Relaxed point defects in Cu2ZnSiSeS3 (Cm)

Each is one defect in a periodic cell, named by the atoms that it adds and removes. Nearby atoms may have rearranged, and its site needn't be the most stable one. Unless it was free, the lattice is the bulk crystal's, which may come from another functional.

One interstitial Se atom (Cu12S18Se7Si6Zn6, charge -1, atomic moments summing to 0.8 μB), relaxed in r2SCAN:
49
Lattice="7.4847 -3.7285 -5.3202 3.7944 -7.457 5.3201 -3.7944 -7.457 -5.3201" pbc="T T T"
Se 3.456 -11.069 -6.862
S 3.911 -7.454 -6.675
Cu 3.681 -5.599 -5.389
Cu -0.127 -9.532 -5.295
Cu 3.566 -9.148 -5.297
Cu 4.139 -12.616 -5.013
S 5.199 -10.453 -4.526
S 5.554 -16.81 -4.122
S -2.005 -9.479 -4.053
S 5.534 -5.333 -4.127
S 2.025 -13.138 -4.008
S 1.75 -9.228 -4.022
S 1.836 -5.742 -4.047
S -1.974 -5.492 -4.032
S 5.901 -13.265 -3.749
Se 6.92 -8.466 -3.497
Si 8.972 -7.568 -2.851
Si 5.476 -3.621 -2.91
Zn -1.915 -7.52 -2.771
Si 1.789 -7.48 -2.776
Zn 1.893 -3.714 -2.813
Si 5.584 -11.42 -2.712
Zn 1.844 -11.207 -2.662
Zn 5.694 -15.155 -2.53
Zn 5.741 -6.803 -2.322
Se -0.261 -11.217 -1.485
S 0.081 -7.507 -1.477
S 3.835 -3.742 -1.519
S 3.866 -11.265 -1.403
Se 7.434 -11.07 -1.374
Se 3.626 -7.591 -1.427
Se -0.091 -3.705 -1.443
Se 3.605 -14.972 -1.294
S 7.743 -6.984 -1.045
Cu 0.378 -5.719 -0.153
Cu 4.108 -5.575 -0.179
Cu -0.014 -13.113 -0.066
Cu 0.04 -9.337 -0.067
Cu 7.483 -8.989 -0.081
Cu -0.024 -1.705 -0.046
Cu 3.722 -12.983 0.06
Cu 3.8 -9.525 0.051
S 2.265 -5.545 1.127
S 1.891 -9.483 1.266
S 5.664 -9.159 1.265
Zn 1.959 -7.427 2.455
Si 1.859 -11.211 2.557
Si 5.643 -7.439 2.562
S 3.902 -7.435 3.821

One interstitial Zn atom (Cu12S18Se6Si6Zn7, charge +2), relaxed in r2SCAN:
49
Lattice="7.4847 -3.7285 -5.3202 3.7944 -7.457 5.3201 -3.7944 -7.457 -5.3201" pbc="T T T"
S 3.814 -7.419 -6.826
Se 3.602 -11.153 -6.728
Cu 0.003 -9.432 -5.362
Cu 3.625 -9.147 -5.407
Cu 3.658 -13.039 -5.266
Cu 7.47 -9.408 -5.331
Cu 3.746 -5.884 -5.189
S 5.596 -16.889 -4.101
S 5.585 -12.977 -4.107
S -1.873 -9.36 -4.09
S -1.917 -5.446 -4.068
S 5.64 -5.385 -4.108
S 1.794 -13.166 -4.045
S 5.511 -9.495 -4.042
S 1.834 -9.178 -4.049
S 1.826 -5.715 -4.045
Zn 5.647 -14.947 -2.794
Si 5.457 -11.314 -2.79
Zn 1.896 -11.168 -2.795
Si -1.818 -11.026 -2.788
Zn -1.844 -7.39 -2.769
Si 1.784 -7.446 -2.768
Zn 1.895 -3.709 -2.794
Si 5.564 -3.674 -2.782
Zn 7.433 -9.289 -2.729
Zn 5.495 -7.198 -2.731
S 3.817 -11.218 -1.457
S 7.642 -7.328 -1.506
S 3.848 -3.712 -1.494
Se 3.657 -14.906 -1.399
Se 7.364 -11.306 -1.404
Se -0.083 -11.159 -1.36
S 0.088 -7.44 -1.45
Se -0.116 -3.71 -1.384
Se 3.586 -7.491 -1.346
Cu 7.518 -9.188 -0.07
Cu 3.818 -5.486 -0.105
Cu 0.014 -13.157 -0.009
Cu 3.758 -12.957 -0.007
Cu 3.788 -9.486 0.004
Cu 0.01 -9.181 -0.01
Cu 0.048 -1.737 -0.037
S 1.886 -9.476 1.234
S 5.653 -9.181 1.237
S 1.929 -5.405 1.294
Si 1.861 -11.193 2.547
Zn 2.073 -7.6 2.549
Si 5.641 -7.458 2.541
S 3.94 -7.439 3.863

One interstitial Zn atom (Cu12S18Se6Si6Zn7, charge +1, atomic moments summing to 0.5 μB), loosely relaxed in r2SCAN:
49
Lattice="7.4847 -3.7285 -5.3202 3.7944 -7.457 5.3201 -3.7944 -7.457 -5.3201" pbc="T T T"
S 3.806 -7.421 -6.824
Se 3.602 -11.145 -6.696
Cu 0.016 -9.422 -5.356
Cu 3.634 -9.129 -5.377
Cu 3.667 -13.068 -5.259
Cu 7.478 -9.409 -5.324
Cu 3.766 -5.921 -5.156
S 5.605 -16.879 -4.093
S 5.586 -13.024 -4.1
S -1.865 -9.312 -4.093
S -1.917 -5.462 -4.067
S 5.657 -5.352 -4.102
S 1.798 -13.155 -4.034
S 5.521 -9.446 -4.02
S 1.835 -9.181 -4.025
S 1.829 -5.714 -4.029
Zn 5.415 -7.274 -2.883
Zn 5.64 -14.954 -2.806
Si 5.492 -11.335 -2.799
Zn 1.88 -11.171 -2.756
Si -1.868 -11.011 -2.813
Zn -1.859 -7.388 -2.769
Zn 1.883 -3.7 -2.782
Si 5.583 -3.662 -2.781
Zn 7.463 -9.3 -2.717
Si 1.772 -7.445 -2.745
S 3.832 -11.221 -1.459
S 7.592 -7.317 -1.523
S 3.855 -3.7 -1.494
Se 3.657 -14.9 -1.398
Se 7.392 -11.315 -1.387
Se -0.124 -11.157 -1.37
S 0.068 -7.443 -1.441
Se -0.13 -3.707 -1.383
Se 3.579 -7.475 -1.34
Cu 7.531 -9.159 -0.067
Cu 3.836 -5.471 -0.107
Cu 0.015 -13.156 -0.02
Cu 3.771 -12.952 -0.004
Cu 3.802 -9.48 -0.013
Cu 0.006 -9.192 -0.005
Cu 0.06 -1.729 -0.036
S 1.891 -9.489 1.227
S 5.655 -9.177 1.239
S 1.935 -5.467 1.286
Si 1.842 -11.2 2.537
Zn 2.098 -7.588 2.485
Si 5.639 -7.452 2.543
S 3.94 -7.44 3.857

One interstitial Si atom (Cu12S18Se6Si7Zn6, charge +4), loosely relaxed in r2SCAN:
49
Lattice="7.4847 -3.7285 -5.3202 3.7944 -7.457 5.3201 -3.7944 -7.457 -5.3201" pbc="T T T"
S 3.814 -7.376 -6.828
Se 3.619 -11.177 -6.73
Cu 3.51 -9.135 -5.496
Cu 7.454 -9.413 -5.358
Cu 0.052 -9.447 -5.329
Cu 3.595 -12.965 -5.207
Cu 3.762 -5.968 -5.114
S 5.605 -16.868 -4.095
S 5.563 -13.011 -4.132
S -1.853 -9.361 -4.104
S -1.912 -5.48 -4.063
S 5.651 -5.328 -4.13
S 1.757 -13.185 -4
S 1.871 -9.207 -4.008
S 1.838 -5.72 -4.023
S 5.607 -9.464 -3.911
Zn 5.633 -14.958 -2.769
Si 5.409 -11.401 -2.782
Zn 1.895 -11.189 -2.759
Si -1.764 -10.977 -2.785
Si 7.463 -9.304 -2.791
Si 1.762 -7.454 -2.755
Zn -1.841 -7.398 -2.775
Zn 1.903 -3.733 -2.761
Si 5.56 -3.64 -2.772
Zn 5.302 -6.986 -2.67
S 7.567 -7.464 -1.634
Se 7.419 -11.208 -1.503
S 3.855 -3.709 -1.473
Se 3.673 -14.928 -1.372
S 3.821 -11.266 -1.429
S 0.064 -7.457 -1.442
Se -0.118 -3.719 -1.371
Se -0.094 -11.175 -1.329
Se 3.519 -7.554 -1.278
Cu 3.953 -5.528 -0.203
Cu 0.02 -13.162 0.019
Cu 3.771 -12.994 0.022
Cu 3.807 -9.561 0.04
Cu -0.004 -9.185 -0.009
Cu 7.516 -9.166 0.002
Cu 0.063 -1.765 -0.028
S 1.873 -9.549 1.204
S 5.649 -9.21 1.263
S 1.838 -5.459 1.403
Si 1.866 -11.24 2.552
Zn 2.239 -7.828 2.586
Si 5.666 -7.491 2.572
S 3.987 -7.446 3.918

One interstitial Si atom (Cu12S18Se6Si7Zn6, charge +2), relaxed in r2SCAN:
49
Lattice="7.4847 -3.7285 -5.3202 3.7944 -7.457 5.3201 -3.7944 -7.457 -5.3201" pbc="T T T"
Si 1.824 -11.115 -8.045
Se 3.628 -11.207 -6.669
S 3.824 -7.462 -6.748
Cu 7.48 -16.877 -5.321
Cu 7.461 -12.936 -5.317
Cu -0.021 -9.42 -5.324
Cu 3.741 -9.22 -5.326
Cu 3.736 -5.696 -5.334
Cu 3.728 -13.172 -5.249
Si 7.343 -7.463 -4.412
S 1.852 -9.197 -4.058
S 1.848 -5.727 -4.068
S -1.923 -5.458 -4.068
S 5.63 -16.868 -4.013
S 1.831 -13.168 -4.032
S 5.609 -12.961 -4.017
S -1.888 -9.452 -4.047
S 5.574 -9.533 -4.028
S 5.569 -5.381 -4.035
Zn 2.13 -3.729 -2.898
Si 9.227 -14.915 -2.817
Zn 1.911 -11.18 -2.768
Si 1.819 -7.465 -2.794
Zn -1.909 -7.406 -2.766
Zn 5.635 -14.913 -2.722
Si 5.569 -11.26 -2.725
Si 9.327 -7.459 -2.669
Zn 5.597 -7.45 -2.606
Se -0.051 -3.726 -1.57
S 3.849 -11.187 -1.454
S 0.076 -7.524 -1.522
Se 3.607 -14.903 -1.351
Se -0.105 -11.175 -1.364
Se 7.395 -11.168 -1.356
S 3.905 -3.721 -1.435
Se 3.581 -7.459 -1.334
S 7.626 -7.475 -1.33
Cu -0.002 -5.801 -0.12
Cu 0.001 -1.662 -0.107
Cu 3.768 -12.917 -0.004
Cu 3.762 -9.466 0.006
Cu 3.779 -5.471 -0.001
Cu 7.535 -9.228 0.085
S 1.86 -9.458 1.253
S 5.621 -9.182 1.268
S 1.906 -5.459 1.269
Zn 1.879 -7.514 2.558
Si 5.612 -7.448 2.557
S 3.855 -7.393 3.816

One interstitial Si atom (Cu12S18Se6Si7Zn6, charge +1, atomic moments summing to 0.6 μB), relaxed in r2SCAN:
49
Lattice="7.4847 -3.7285 -5.3202 3.7944 -7.457 5.3201 -3.7944 -7.457 -5.3201" pbc="T T T"
Si 1.828 -11.069 -8.046
Se 3.637 -11.192 -6.673
S 3.849 -7.459 -6.725
Cu 3.736 -13.183 -5.273
Cu 0.023 -9.392 -5.322
Cu 3.759 -9.224 -5.309
Cu 3.75 -5.691 -5.3
Si 7.231 -7.454 -4.374
S -1.83 -9.304 -4.061
S -1.947 -5.438 -4.075
S 5.622 -16.824 -4.017
S 1.855 -13.166 -4.027
S 5.62 -12.998 -4.034
S 5.581 -9.608 -4.02
S 1.878 -9.195 -4.042
S 1.847 -5.722 -4.048
S 5.579 -5.322 -4.016
Si 9.148 -7.458 -2.88
Zn 2.113 -3.716 -2.864
Si 9.253 -14.916 -2.799
Si 1.814 -7.467 -2.779
Zn -1.867 -7.37 -2.759
Zn 5.669 -14.901 -2.712
Si 5.567 -11.31 -2.726
Zn 1.856 -11.183 -2.732
Zn 5.553 -7.479 -2.625
Se -0.235 -11.179 -1.48
S 3.838 -11.206 -1.457
S 0.092 -7.505 -1.491
Se -0.047 -3.727 -1.525
Se 3.632 -14.889 -1.361
Se 7.395 -11.193 -1.356
S 3.911 -3.699 -1.423
Se 3.581 -7.474 -1.334
S 7.573 -7.484 -1.348
Cu -0.028 -13.093 -0.049
Cu 3.761 -12.918 0.019
Cu 3.758 -9.482 0.009
Cu -0.026 -9.271 -0.05
Cu 0.063 -5.817 -0.032
Cu 3.824 -5.478 -0.022
Cu 0.067 -1.64 -0.032
Cu 7.523 -9.231 0.071
S 1.847 -9.476 1.248
S 1.967 -5.597 1.247
S 5.615 -9.18 1.277
Zn 1.906 -7.537 2.556
Si 5.622 -7.441 2.565
S 3.875 -7.407 3.836

S in place of one Cu atom (Cu11S19Se6Si6Zn6, charge +1), loosely relaxed in r2SCAN:
48
Lattice="7.4847 -3.7285 -5.3202 3.7944 -7.457 5.3201 -3.7944 -7.457 -5.3201" pbc="T T T"
S 3.825 -7.407 -6.745
Se 3.584 -11.167 -6.636
Cu 7.444 -9.421 -5.376
Cu 3.76 -13.189 -5.341
Cu -0.048 -9.42 -5.334
Cu 3.709 -9.16 -5.306
Cu 3.666 -5.635 -5.302
Cu 7.452 -5.374 -5.347
S 7.585 -17.295 -4.662
S 1.863 -13.185 -4.117
S 5.628 -12.886 -4.086
S -1.954 -9.412 -4.103
S 5.589 -9.429 -4.066
S 1.819 -9.178 -4.071
S 5.57 -5.439 -4.055
S 1.778 -5.713 -4.049
S 5.617 -16.869 -3.909
S -1.794 -5.482 -3.78
Zn 1.846 -11.19 -2.805
Si 5.566 -11.157 -2.784
Si 1.808 -7.471 -2.768
Zn 5.658 -7.455 -2.78
Zn 1.892 -3.706 -2.805
Si 9.338 -14.755 -2.696
Zn 5.65 -14.694 -2.654
Si 5.554 -3.813 -2.664
Zn -1.84 -7.656 -2.6
Se -0.169 -11.25 -1.477
S 3.833 -11.206 -1.504
S 7.629 -7.436 -1.521
Se 3.581 -14.907 -1.405
Se 7.423 -11.169 -1.438
S 0.136 -7.487 -1.417
Se 3.64 -7.459 -1.402
Se -0.114 -3.688 -1.375
S 3.815 -3.726 -1.447
Cu -0.005 -9.325 -0.091
Cu 3.68 -12.937 0.012
Cu 3.83 -9.469 -0.034
Cu 7.682 -9.184 -0.045
Cu 3.763 -5.491 -0.019
S 1.878 -9.468 1.177
S 5.761 -9.222 1.159
S 1.84 -5.414 1.166
Si 5.604 -7.477 2.435
Zn 1.876 -7.412 2.372
Si 1.856 -3.705 2.481
S 3.843 -7.598 3.567

Se in place of one Cu atom (Cu11S18Se7Si6Zn6, charge +1), loosely relaxed in r2SCAN:
48
Lattice="7.4847 -3.7285 -5.3202 3.7944 -7.457 5.3201 -3.7944 -7.457 -5.3201" pbc="T T T"
S 3.82 -7.42 -6.767
Se 3.567 -11.158 -6.641
Cu 3.751 -13.175 -5.344
Cu -0.05 -9.416 -5.327
Cu 3.713 -9.157 -5.307
Cu 3.684 -5.664 -5.315
Cu 7.451 -5.33 -5.294
Se 7.654 -17.407 -4.789
S 1.857 -13.171 -4.114
S 5.618 -12.9 -4.087
S -1.942 -9.405 -4.079
S 5.591 -9.432 -4.068
S 1.822 -9.167 -4.071
S 1.818 -5.706 -4.034
S 5.559 -5.454 -4.038
S 5.535 -16.899 -3.946
S -1.659 -5.457 -3.759
Zn 1.857 -11.17 -2.801
Si 5.557 -11.166 -2.795
Si 1.815 -7.464 -2.761
Zn 5.661 -7.465 -2.77
Zn 1.877 -3.705 -2.779
Zn 5.647 -14.751 -2.694
Si 9.359 -14.765 -2.688
Si 5.533 -3.803 -2.671
Zn -1.844 -7.625 -2.586
Se -0.164 -11.225 -1.479
S 3.835 -11.197 -1.506
S 7.629 -7.43 -1.515
Se 3.583 -14.906 -1.403
Se 7.398 -11.182 -1.43
S 0.143 -7.48 -1.407
Se 3.644 -7.458 -1.394
S 3.806 -3.725 -1.433
Se -0.111 -3.653 -1.329
Cu -0.004 -9.311 -0.077
Cu 7.611 -9.187 -0.07
Cu -0.036 -5.683 -0.055
Cu 3.755 -12.927 -0.016
Cu 3.812 -9.462 -0.037
Cu 3.756 -5.497 -0.016
S 1.876 -9.468 1.187
S 5.724 -9.217 1.174
S 1.842 -5.416 1.18
Si 5.621 -7.462 2.429
Zn 1.814 -7.415 2.365
Si 1.855 -3.703 2.49
S 3.823 -7.626 3.537

Cu in place of one S atom (Cu13S17Se6Si6Zn6, charge -1), loosely relaxed in r2SCAN:
48
Lattice="7.4847 -3.7285 -5.3202 3.7944 -7.457 5.3201 -3.7944 -7.457 -5.3201" pbc="T T T"
Zn 5.643 -10.728 -7.661
Se 3.47 -11.313 -6.776
S 3.853 -7.475 -6.827
Cu 6.91 -9.85 -5.837
Cu 3.967 -9.325 -5.514
Cu 3.722 -5.754 -5.36
Cu 3.647 -13.226 -5.329
Cu 0.046 -9.53 -5.303
Cu 7.367 -13.16 -4.91
S 2.067 -9.276 -4.272
S 5.589 -16.904 -4.07
S 1.87 -5.824 -4.077
S 5.614 -5.475 -4.139
S 1.786 -13.204 -4.032
S 5.676 -9.477 -3.994
S -1.833 -9.36 -4.016
S 5.428 -12.957 -3.935
Zn 1.995 -11.136 -2.883
Si 1.862 -7.652 -2.782
Zn 5.772 -7.419 -2.777
Zn 1.829 -3.86 -2.811
Si 5.495 -3.767 -2.822
Zn 5.62 -14.983 -2.7
Si 5.552 -11.181 -2.709
Cu 0.052 -8.156 -1.64
S 7.705 -7.471 -1.475
Se 3.784 -7.448 -1.454
S 3.779 -3.753 -1.535
S 3.841 -11.189 -1.415
Se 7.398 -11.2 -1.369
Se -0.036 -10.985 -1.443
Se 3.597 -14.955 -1.336
Se -0.141 -3.819 -1.346
Cu -0.008 -13.029 -0.07
Cu 3.785 -12.961 0.016
Cu 3.786 -9.368 -0.048
Cu 7.489 -9.205 0.004
Cu 3.718 -5.502 -0.046
Cu 0.101 -1.763 -0.007
S 1.855 -12.833 1.233
S 1.847 -5.394 1.232
S 1.921 -9.348 1.286
S 5.612 -9.222 1.306
Si 1.878 -11.128 2.521
Zn 1.924 -7.315 2.541
Si 1.897 -3.653 2.484
Si 5.59 -7.475 2.576
S 3.871 -7.42 3.884

Cu in place of one S atom (Cu13S17Se6Si6Zn6, charge -3), loosely relaxed in r2SCAN:
48
Lattice="7.4847 -3.7285 -5.3202 3.7944 -7.457 5.3201 -3.7944 -7.457 -5.3201" pbc="T T T"
Se 3.595 -11.177 -6.735
S 3.718 -7.272 -6.698
Cu 3.753 -13.217 -5.419
Cu 3.689 -9.12 -5.42
Cu 3.635 -5.503 -5.324
Cu 0.048 -9.573 -5.206
Cu 7.676 -17.634 -4.909
S 5.672 -9.37 -4.298
S 5.658 -12.936 -4.231
S 5.643 -16.942 -4.078
S 5.556 -5.416 -4.063
S 1.942 -13.154 -4.01
S -1.886 -9.485 -4.024
S 1.933 -9.277 -3.946
S 1.867 -5.753 -3.916
Zn -1.97 -7.215 -3.234
Si 5.225 -11.122 -3.05
Zn 5.753 -14.84 -2.88
Zn 5.654 -7.5 -2.887
Si 9.192 -14.757 -2.804
Zn 2.855 -11.231 -2.714
Zn 9.136 -10.972 -2.67
Si 1.837 -7.524 -2.701
Zn 1.801 -3.697 -2.71
Si 5.552 -3.719 -2.723
S 7.567 -7.468 -1.555
S 0.059 -7.446 -1.558
Se 3.726 -15.153 -1.506
Se -0.088 -11.321 -1.427
Se 7.02 -11.068 -1.448
Se 3.709 -7.581 -1.358
S 3.823 -3.804 -1.443
Se -0.181 -3.556 -1.359
S 3.135 -11.444 -0.469
Cu 0.063 -9.27 -0.179
Cu 0.11 -5.644 -0.182
Cu 4.026 -13.415 -0.056
Cu 7.537 -9.172 -0.011
Cu 0.035 -1.62 0.035
Cu 3.824 -5.573 0.056
Cu 3.655 -9.401 0.253
Cu 2.01 -12.598 1.038
S 1.879 -5.416 1.244
S 5.651 -9.166 1.289
S 1.713 -9.122 1.412
Si 5.608 -7.434 2.554
Si 1.921 -3.714 2.604
S 3.843 -7.42 3.745

Cu in place of one S atom (Cu13S17Se6Si6Zn6, charge -2, atomic moments summing to 0.7 μB), loosely relaxed in r2SCAN:
48
Lattice="7.4847 -3.7285 -5.3202 3.7944 -7.457 5.3201 -3.7944 -7.457 -5.3201" pbc="T T T"
S 3.769 -7.357 -6.779
Se 3.591 -11.193 -6.724
Cu 3.746 -13.227 -5.398
Cu 3.717 -9.152 -5.409
Cu 3.659 -5.581 -5.377
Cu 0.029 -9.567 -5.204
Cu 7.613 -17.578 -4.885
S 5.666 -9.375 -4.255
S 5.645 -12.953 -4.22
S 5.606 -16.944 -4.071
S 5.557 -5.438 -4.081
S 1.934 -13.159 -3.997
S -1.904 -9.459 -4.036
S 1.923 -9.257 -3.98
S 1.931 -5.749 -3.907
Zn -2.023 -7.199 -3.155
Si 5.19 -11.146 -3.02
Zn 5.72 -14.853 -2.88
Zn 5.646 -7.503 -2.864
Zn 2.624 -11.218 -2.675
Zn 9.143 -10.984 -2.651
Si 1.832 -7.529 -2.705
Zn 1.862 -3.694 -2.694
Si 5.552 -3.74 -2.739
S 0.033 -7.433 -1.584
S 7.584 -7.482 -1.542
Se 3.717 -15.108 -1.443
Se -0.088 -11.28 -1.444
Se 7.025 -11.105 -1.424
S 3.851 -3.802 -1.423
Se -0.174 -3.598 -1.39
Se 3.692 -7.55 -1.346
S 3.182 -11.387 -0.464
Cu 4.215 -13.284 -0.174
Cu 0.037 -9.242 -0.185
Cu 0.083 -5.663 -0.164
Cu 7.519 -9.194 -0.037
Cu 0.023 -1.636 0.025
Cu 3.826 -5.554 0.071
Cu 3.674 -9.334 0.262
Cu 2.068 -12.628 0.956
S 1.871 -5.428 1.24
S 5.657 -9.172 1.305
S 1.709 -9.143 1.403
Si 1.776 -11.035 2.488
Si 5.623 -7.438 2.568
Si 1.905 -3.714 2.582
S 3.853 -7.419 3.775

Cu in place of one Se atom (Cu13S18Se5Si6Zn6, charge +1), relaxed in r2SCAN:
48
Lattice="7.4847 -3.7285 -5.3202 3.7944 -7.457 5.3201 -3.7944 -7.457 -5.3201" pbc="T T T"
S 3.796 -7.516 -6.808
Cu 3.594 -11.203 -6.556
Cu 3.703 -5.748 -5.362
Cu 7.449 -16.899 -5.343
Cu -0.06 -9.45 -5.347
Cu 7.464 -5.467 -5.344
Cu 3.769 -13.332 -5.19
Cu 3.769 -9.068 -5.211
S 5.583 -16.917 -4.061
S 1.823 -13.161 -4.07
S 5.631 -12.917 -4.065
S 5.624 -9.474 -4.065
S -1.942 -9.423 -4.055
S 1.823 -9.219 -4.076
S 1.834 -5.732 -4.058
S -1.966 -5.48 -4.052
S 5.586 -5.454 -4.074
Zn 5.617 -14.959 -2.789
Zn 1.893 -11.193 -2.753
Zn -1.798 -7.451 -2.814
Si 1.817 -7.466 -2.779
Zn 5.619 -7.423 -2.804
Zn 1.907 -3.726 -2.781
Si 5.56 -11.198 -2.745
Si 5.652 -3.73 -2.73
S 3.847 -11.202 -1.456
S 0.101 -7.467 -1.462
S 7.594 -7.392 -1.505
S 3.872 -3.724 -1.481
Se 3.621 -14.902 -1.387
Se -0.129 -11.179 -1.379
Se 7.394 -11.179 -1.384
Se 3.625 -7.469 -1.386
Se -0.119 -3.733 -1.382
Cu 7.5 -9.15 -0.054
Cu 3.732 -12.953 0.028
Cu 3.758 -9.444 -0.005
Cu 0.035 -9.209 -0.012
Cu 0.031 -5.713 -0.017
Cu 3.746 -5.458 -0.046
S 1.877 -9.47 1.281
S 5.636 -9.189 1.252
S 1.876 -5.445 1.266
Zn 1.937 -7.456 2.543
Si 5.603 -7.464 2.542
Si 1.863 -3.71 2.543
Si 1.861 -11.205 2.558
S 3.89 -7.452 3.835

Cu in place of one Se atom (Cu13S18Se5Si6Zn6, charge -1), relaxed in r2SCAN:
48
Lattice="7.4847 -3.7285 -5.3202 3.7944 -7.457 5.3201 -3.7944 -7.457 -5.3201" pbc="T T T"
Zn 5.559 -10.667 -7.385
Cu 3.506 -11.53 -6.774
S 3.787 -7.54 -6.816
Cu 4.102 -9.502 -5.686
Cu 3.641 -5.758 -5.451
Cu 7.448 -16.899 -5.269
Cu -0.057 -9.456 -5.259
Cu 7.493 -5.47 -5.25
Cu 3.808 -13.376 -5.121
S 1.967 -9.221 -4.19
S 5.475 -5.492 -4.172
S 1.822 -13.16 -4.08
S 1.811 -5.738 -4.095
S 5.539 -16.98 -4.032
S 5.679 -12.938 -4.002
S 5.665 -9.448 -4.017
S -1.924 -9.344 -3.952
S -1.925 -5.44 -4.022
Si 1.897 -7.498 -2.854
Zn 5.687 -7.385 -2.855
Zn 5.617 -15.02 -2.796
Zn 1.89 -11.135 -2.82
Zn 1.788 -3.734 -2.8
Si 5.588 -11.172 -2.747
Si 5.484 -3.862 -2.668
S 3.843 -11.193 -1.48
S 0.269 -7.497 -1.477
S 7.62 -7.356 -1.499
S 3.65 -3.704 -1.484
Se 3.607 -14.92 -1.391
Se -0.106 -11.203 -1.387
Se 7.393 -11.149 -1.352
Se 3.702 -7.448 -1.439
Se -0.181 -3.707 -1.373
Cu 3.724 -5.454 -0.055
Cu 3.707 -12.947 -0.021
Cu 3.738 -9.416 -0.048
Cu 0.028 -9.221 -0.029
Cu 7.511 -9.096 -0.03
Cu 0.043 -5.725 -0.046
S 5.603 -9.165 1.239
S 1.882 -9.393 1.289
S 1.879 -5.429 1.291
Si 1.816 -11.156 2.525
Si 5.585 -7.452 2.55
Si 1.881 -3.641 2.519
Zn 1.94 -7.402 2.579
S 3.894 -7.456 3.873

Cu in place of one Se atom (Cu13S18Se5Si6Zn6, charge -3), loosely relaxed in r2SCAN:
48
Lattice="7.4847 -3.7285 -5.3202 3.7944 -7.457 5.3201 -3.7944 -7.457 -5.3201" pbc="T T T"
Zn 5.295 -11.032 -7.288
S 3.761 -7.556 -6.78
Cu 3.145 -11.297 -6.465
Cu 4.371 -13.064 -5.538
Cu 4.054 -9.312 -5.401
Cu 3.645 -5.783 -5.374
Cu 7.433 -16.975 -5.281
Cu -0.06 -9.435 -5.331
Cu 7.435 -5.675 -5.106
S 2.21 -12.52 -4.809
S 1.945 -9.111 -4.179
S 5.476 -16.848 -4.125
S 1.762 -5.697 -4.087
S -1.886 -9.476 -3.969
S -1.986 -5.54 -3.961
S 5.449 -5.469 -4.037
S 5.835 -12.981 -3.914
S 5.748 -9.45 -3.942
Zn 2.008 -11.173 -3.019
Zn 1.702 -3.642 -2.872
Si 9.279 -14.984 -2.766
Si 1.86 -7.433 -2.831
Zn 5.505 -15.02 -2.698
Si 5.63 -11.214 -2.71
Zn 5.721 -7.354 -2.724
Si 5.456 -3.647 -2.721
S 3.568 -3.648 -1.595
Se 0.04 -11.306 -1.484
S 3.853 -11.224 -1.507
S 0.201 -7.518 -1.486
S 7.743 -7.408 -1.496
Se 3.505 -14.922 -1.399
Se 3.66 -7.451 -1.404
Se 7.414 -11.176 -1.306
Se -0.206 -3.812 -1.345
Cu 3.725 -9.474 -0.063
Cu 0.094 -9.323 -0.111
Cu 3.833 -5.371 -0.108
Cu 3.632 -12.999 -0.011
Cu 7.385 -9.113 -0.035
Cu 0.108 -5.813 0.016
S 5.527 -9.152 1.238
S 1.887 -9.486 1.318
S 2.007 -5.566 1.274
Si 5.335 -7.218 2.488
Si 1.968 -3.776 2.491
Zn 2.003 -7.516 2.678
S 3.793 -7.668 4.092

Cu in place of one Se atom (Cu13S18Se5Si6Zn6, charge -2, atomic moments summing to 0.6 μB), loosely relaxed in r2SCAN:
48
Lattice="7.4847 -3.7285 -5.3202 3.7944 -7.457 5.3201 -3.7944 -7.457 -5.3201" pbc="T T T"
Zn 5.231 -11.019 -7.192
S 3.792 -7.547 -6.765
Cu 3.073 -11.413 -6.326
Cu 4.244 -13.212 -5.389
Cu 4.023 -9.366 -5.441
Cu 3.671 -5.764 -5.372
Cu 7.456 -16.94 -5.294
Cu -0.078 -9.451 -5.307
Cu 7.471 -5.549 -5.194
S 2.093 -12.759 -4.597
S 1.938 -9.135 -4.21
S 5.528 -16.899 -4.069
S 1.773 -5.703 -4.11
S 5.497 -5.455 -4.067
S 5.729 -9.447 -3.964
S 5.842 -12.974 -3.922
S -1.911 -9.41 -3.95
S -1.98 -5.538 -3.947
Zn 1.986 -11.142 -2.989
Zn 1.688 -3.662 -2.886
Si 9.289 -14.965 -2.775
Si 1.839 -7.441 -2.846
Zn 5.717 -7.362 -2.761
Zn 5.594 -15.02 -2.713
Si 5.638 -11.198 -2.718
Si 5.448 -3.708 -2.664
S 3.54 -3.639 -1.586
Se 0.008 -11.268 -1.473
S 3.858 -11.216 -1.508
S 0.178 -7.5 -1.503
S 7.721 -7.426 -1.503
Se 3.562 -14.913 -1.41
Se 3.655 -7.441 -1.441
Se -0.197 -3.756 -1.355
Se 7.437 -11.174 -1.325
Cu 3.72 -9.443 -0.086
Cu 0.102 -9.277 -0.105
Cu 3.77 -5.376 -0.141
Cu 3.624 -12.97 -0.008
Cu 7.47 -9.137 -0.027
Cu 0.084 -5.775 -0.021
S 5.564 -9.134 1.189
S 1.901 -9.47 1.302
S 1.969 -5.517 1.257
Si 5.512 -7.347 2.483
Si 1.946 -3.734 2.486
Zn 1.989 -7.478 2.609
S 3.865 -7.557 3.953
